Relaxed structures: Cs4RhO4

Films of Cs4RhO4 with (010) faces were cut to different thicknesses. Each has the bulk's composition, and bare surfaces. Indices refer to the conventional cell of the ordered crystal (C2/m). The in-plane lattice was held at the bulk's, and all atoms relaxed.

Cs4RhO4 (C2/m), spin-polarized, relaxed in r2SCAN+D3(BJ)-ATM:
{"group": "C2/m", "cell": {"a": 10.307, "b": 6.7, "c": 6.61, "beta": 107.91}, "sites": [["Cs", "4i", 0.1158, 0.5, 0.8404], ["Cs", "4i", 0.1891, 0, 0.5897], ["O", "8j", 0.1062, 0.2019, 0.1821], ["Rh", "2a", 0, 0, 0]]}

The (010) surface of Cs4RhO4 (C2/m), 6.6 Å film, spin-polarized, relaxed in r2SCAN:
18
Lattice="6.6835 0.0087 0 -3.2974 9.8432 0 0 0 19.01" pbc="T T F"
Cs 0.786 3.202 6.798
Cs 2.6 6.65 6.798
O 3.803 4.287 7.636
O -0.417 5.565 7.636
Cs 4.078 1.637 8.394
Cs -0.692 8.215 8.394
O 0.767 1.143 8.72
O 2.619 8.708 8.72
Rh -1.649 4.922 8.955
Rh 0 0 10.055
O 4.267 3.787 10.29
O -0.881 6.065 10.29
Cs 0.957 3.293 10.616
Cs 2.429 6.559 10.616
O 1.232 0.643 11.374
O 2.155 9.209 11.374
Cs 4.248 1.728 12.212
Cs -0.862 8.124 12.212

The (010) surface of Cs4RhO4 (C2/m), 6.6 Å film, spin-polarized, relaxed in PBEsol:
18
Lattice="6.6123 -0.0014 0 -3.277 9.74 0 0 0 19.01" pbc="T T F"
Cs 0.746 3.177 6.827
Cs 2.589 6.561 6.827
O 3.754 4.217 7.649
O -0.419 5.522 7.649
Cs 4.018 1.617 8.412
Cs -0.683 8.121 8.412
O 0.754 1.147 8.717
O 2.581 8.592 8.717
Rh -1.639 4.87 8.965
Rh 0 0 10.045
O 4.22 3.722 10.293
O -0.885 6.017 10.293
Cs 0.956 3.251 10.598
Cs 2.38 6.487 10.598
O 1.22 0.652 11.362
O 2.116 9.087 11.362
Cs 4.228 1.691 12.183
Cs -0.892 8.047 12.183

The (010) surface of Cs4RhO4 (C2/m), 6.6 Å film, spin-polarized, relaxed in r2SCAN+D3(BJ)-ATM:
18
Lattice="6.6106 0.035 0 -3.2226 9.7907 0 0 0 19.01" pbc="T T F"
Cs 0.809 3.183 6.792
Cs 2.579 6.642 6.792
O 3.777 4.274 7.611
O -0.389 5.552 7.611
Cs 4.052 1.634 8.388
Cs -0.664 8.191 8.388
O 0.763 1.142 8.741
O 2.625 8.684 8.741
Rh -1.611 4.895 8.931
Rh 0 0 10.079
O 4.237 3.788 10.269
O -0.848 6.037 10.269
Cs 0.947 3.296 10.622
Cs 2.441 6.53 10.622
O 1.222 0.656 11.399
O 2.166 9.169 11.399
Cs 4.19 1.747 12.218
Cs -0.802 8.079 12.218

The (010) surface of Cs4RhO4 (C2/m), 9.9 Å film, spin-polarized, relaxed in r2SCAN:
27
Lattice="6.6835 0.0087 0 -3.2974 9.8432 0 0 0 22.3225" pbc="T T F"
O 4.436 3.697 6.598
O -1.05 6.155 6.598
Cs 1.962 3.093 7.497
Cs 1.424 6.759 7.497
Rh -1.649 4.922 7.863
Cs 5.287 1.364 8.004
Cs -1.901 8.488 8.004
O 4.184 3.82 9.239
O -0.798 6.032 9.239
O 0.873 1.029 9.79
O 2.513 8.823 9.79
Rh 0 0 11.161
Cs 3.261 1.895 11.161
Cs -0.162 3.85 11.161
Cs 3.548 6.002 11.161
Cs 0.125 7.956 11.161
O 0.873 1.029 12.532
O 2.513 8.823 12.532
O 4.184 3.82 13.084
O -0.798 6.032 13.084
Cs 5.287 1.364 14.318
Cs -1.901 8.488 14.318
Rh -1.649 4.922 14.459
Cs 1.962 3.093 14.825
Cs 1.424 6.759 14.825
O 4.436 3.697 15.724
O -1.05 6.155 15.724

The (010) surface of Cs4RhO4 (C2/m), 9.9 Å film, spin-polarized, relaxed in PBEsol:
27
Lattice="6.6123 -0.0014 0 -3.277 9.74 0 0 0 22.3225" pbc="T T F"
O 4.381 3.635 6.646
O -1.046 6.104 6.646
Cs 1.955 3.054 7.547
Cs 1.38 6.684 7.547
Rh -1.639 4.87 7.908
Cs 5.248 1.351 8.048
Cs -1.913 8.388 8.048
O 4.135 3.758 9.277
O -0.8 5.981 9.277
O 0.868 1.029 9.795
O 2.467 8.709 9.795
Rh 0 0 11.161
Cs 3.219 1.854 11.161
Cs -0.18 3.806 11.161
Cs 3.516 5.932 11.161
Cs 0.116 7.885 11.161
O 0.868 1.029 12.528
O 2.467 8.709 12.528
O 4.135 3.758 13.045
O -0.8 5.981 13.045
Cs 5.248 1.351 14.275
Cs -1.913 8.388 14.275
Rh -1.639 4.87 14.414
Cs 1.955 3.054 14.775
Cs 1.38 6.684 14.775
O 4.381 3.635 15.676
O -1.046 6.104 15.676

The (010) surface of Cs4RhO4 (C2/m), 9.9 Å film, spin-polarized, relaxed in r2SCAN+D3(BJ)-ATM:
27
Lattice="6.6106 0.035 0 -3.2226 9.7907 0 0 0 22.3225" pbc="T T F"
O 4.386 3.705 6.602
O -0.998 6.121 6.602
Cs 1.908 3.09 7.508
Cs 1.48 6.736 7.508
Rh -1.611 4.895 7.867
Cs 5.203 1.363 8
Cs -1.815 8.463 8
O 4.143 3.824 9.241
O -0.755 6.001 9.241
O 0.865 1.034 9.79
O 2.523 8.791 9.79
Rh 0 0 11.161
Cs 3.25 1.9 11.161
Cs -0.123 3.832 11.161
Cs 3.511 5.994 11.161
Cs 0.138 7.926 11.161
O 0.865 1.034 12.533
O 2.523 8.791 12.533
O 4.143 3.824 13.081
O -0.755 6.001 13.081
Cs 5.203 1.363 14.323
Cs -1.815 8.463 14.323
Rh -1.611 4.895 14.455
Cs 1.908 3.09 14.815
Cs 1.48 6.736 14.815
O 4.386 3.705 15.72
O -0.998 6.121 15.72

The (010) surface of Cs4RhO4 (C2/m), 9.9 Å film, spin-polarized, relaxed in HSE06:
27
Lattice="6.8203 -0.0769 0 -3.4909 9.9136 0 0 0 22.3225" pbc="T T F"
O 4.548 3.628 6.601
O -1.219 6.209 6.601
Cs 2.096 3.06 7.451
Cs 1.234 6.777 7.451
Rh -1.745 4.957 7.854
Cs 5.457 1.324 8.034
Cs -2.127 8.512 8.034
O 4.246 3.765 9.221
O -0.917 6.072 9.221
O 0.879 1.007 9.803
O 2.45 8.829 9.803
Rh 0 0 11.161
Cs 3.246 1.871 11.161
Cs -0.266 3.896 11.161
Cs 3.596 5.941 11.161
Cs 0.083 7.966 11.161
O 0.879 1.007 12.52
O 2.45 8.829 12.52
O 4.246 3.765 13.101
O -0.917 6.072 13.101
Cs 5.457 1.324 14.288
Cs -2.127 8.512 14.288
Rh -1.745 4.957 14.468
Cs 2.096 3.06 14.871
Cs 1.234 6.777 14.871
O 4.548 3.628 15.722
O -1.219 6.209 15.722

The (010) surface of Cs4RhO4 (C2/m), 13.2 Å film, spin-polarized, relaxed in r2SCAN:
36
Lattice="6.6835 0.0087 0 -3.2974 9.8432 0 0 0 25.6349" pbc="T T F"
O 4.371 3.739 6.65
O -0.985 6.113 6.65
Cs 1.897 3.102 7.558
Cs 1.49 6.749 7.558
Cs 5.242 1.353 7.916
Rh -1.649 4.922 7.918
Cs -1.856 8.499 7.916
O 4.172 3.829 9.301
O -0.786 6.023 9.301
O 0.898 1.03 9.636
O 2.488 8.821 9.636
Rh 0 0 11.008
Cs 3.279 1.878 11.161
Cs -0.205 3.811 11.186
Cs 3.591 6.04 11.186
Cs 0.107 7.974 11.161
O 0.82 1.064 12.357
O 2.567 8.788 12.357
O 4.215 3.866 13.278
O -0.829 5.985 13.278
Cs 5.239 1.119 14.448
Cs -1.853 8.733 14.448
Cs 1.756 3.052 14.474
Cs 1.631 6.8 14.474
Rh -1.649 4.922 14.627
O 4.137 3.9 15.999
O -0.751 5.952 15.999
O 0.863 1.101 16.334
O 2.523 8.75 16.334
Rh 0 0 17.717
Cs -0.207 3.577 17.718
Cs 3.593 6.275 17.718
Cs 3.138 1.828 18.077
Cs 0.248 8.024 18.077
O 0.664 1.191 18.985
O 2.722 8.661 18.985

The (010) surface of Cs4RhO4 (C2/m), 13.2 Å film, spin-polarized, relaxed in PBEsol:
36
Lattice="6.6123 -0.0014 0 -3.277 9.74 0 0 0 25.6349" pbc="T T F"
O 4.321 3.675 6.721
O -0.985 6.064 6.721
Cs 1.895 3.065 7.63
Cs 1.441 6.673 7.63
Cs 5.207 1.344 7.986
Rh -1.639 4.87 7.988
Cs -1.872 8.395 7.986
O 4.124 3.766 9.362
O -0.789 5.973 9.362
O 0.895 1.028 9.67
O 2.44 8.711 9.67
Rh 0 0 11.033
Cs 3.235 1.841 11.186
Cs -0.224 3.768 11.216
Cs 3.56 5.971 11.216
Cs 0.1 7.897 11.186
O 0.808 1.068 12.38
O 2.527 8.67 12.38
O 4.166 3.8 13.255
O -0.831 5.938 13.255
Cs 5.198 1.101 14.419
Cs 1.739 3.027 14.449
Cs 1.596 6.711 14.449
Cs -1.863 8.638 14.419
Rh -1.639 4.87 14.602
O 4.079 3.841 15.965
O -0.743 5.898 15.965
O 0.85 1.103 16.273
O 2.486 8.636 16.273
Rh 0 0 17.647
Cs -0.233 3.525 17.649
Cs 3.569 6.214 17.649
Cs 3.079 1.803 18.004
Cs 0.256 7.935 18.004
O 0.653 1.194 18.914
O 2.682 8.545 18.914

The (010) surface of Cs4RhO4 (C2/m), 13.2 Å film, spin-polarized, relaxed in r2SCAN+D3(BJ)-ATM:
36
Lattice="6.6106 0.035 0 -3.2226 9.7907 0 0 0 25.6349" pbc="T T F"
O 4.324 3.746 6.653
O -0.936 6.079 6.653
Cs 1.846 3.099 7.563
Cs 1.542 6.727 7.563
Cs 5.157 1.352 7.92
Rh -1.611 4.895 7.922
Cs -1.769 8.474 7.92
O 4.134 3.831 9.303
O -0.746 5.994 9.303
O 0.889 1.037 9.643
O 2.499 8.789 9.643
Rh 0 0 11.014
Cs 3.272 1.883 11.17
Cs -0.163 3.798 11.181
Cs 3.551 6.028 11.181
Cs 0.116 7.943 11.17
O 0.818 1.062 12.364
O 2.57 8.763 12.364
O 4.181 3.868 13.271
O -0.793 5.958 13.271
Cs 5.162 1.132 14.454
Cs 1.727 3.048 14.465
Cs 1.661 6.778 14.465
Cs -1.774 8.693 14.454
Rh -1.611 4.895 14.621
O 4.11 3.894 15.992
O -0.722 5.932 15.992
O 0.866 1.099 16.332
O 2.522 8.727 16.332
Rh 0 0 17.713
Cs -0.158 3.578 17.715
Cs 3.546 6.247 17.715
Cs 3.154 1.831 18.071
Cs 0.234 7.994 18.071
O 0.676 1.184 18.982
O 2.713 8.642 18.982

The (010) surface of Cs4RhO4 (C2/m), 13.2 Å film, spin-polarized, relaxed in HSE06:
36
Lattice="6.8203 -0.0769 0 -3.4909 9.9136 0 0 0 25.6349" pbc="T T F"
O 4.47 3.673 6.671
O -1.141 6.164 6.671
Cs 2.02 3.074 7.548
Cs 1.31 6.763 7.548
Cs 5.417 1.313 7.928
Rh -1.745 4.957 7.93
Cs -2.088 8.524 7.928
O 4.229 3.778 9.304
O -0.9 6.059 9.304
O 0.914 0.998 9.632
O 2.415 8.838 9.632
Rh 0 0 10.994
Cs 3.259 1.846 11.143
Cs 0.071 7.991 11.143
Cs -0.316 3.839 11.208
Cs 3.646 5.998 11.208
O 0.805 1.063 12.329
O 2.524 8.774 12.329
O 4.27 3.817 13.306
O -0.94 6.019 13.306
Cs 5.391 1.041 14.427
Cs -2.062 8.796 14.427
Cs 1.816 3.034 14.492
Cs 1.513 6.802 14.492
Rh -1.745 4.957 14.641
O 4.161 3.882 16.003
O -0.831 5.955 16.003
O 0.845 1.102 16.331
O 2.484 8.735 16.331
Rh 0 0 17.705
Cs -0.343 3.567 17.707
Cs 3.672 6.269 17.707
Cs 3.055 1.806 18.087
Cs 0.274 8.03 18.087
O 0.605 1.207 18.964
O 2.725 8.63 18.964
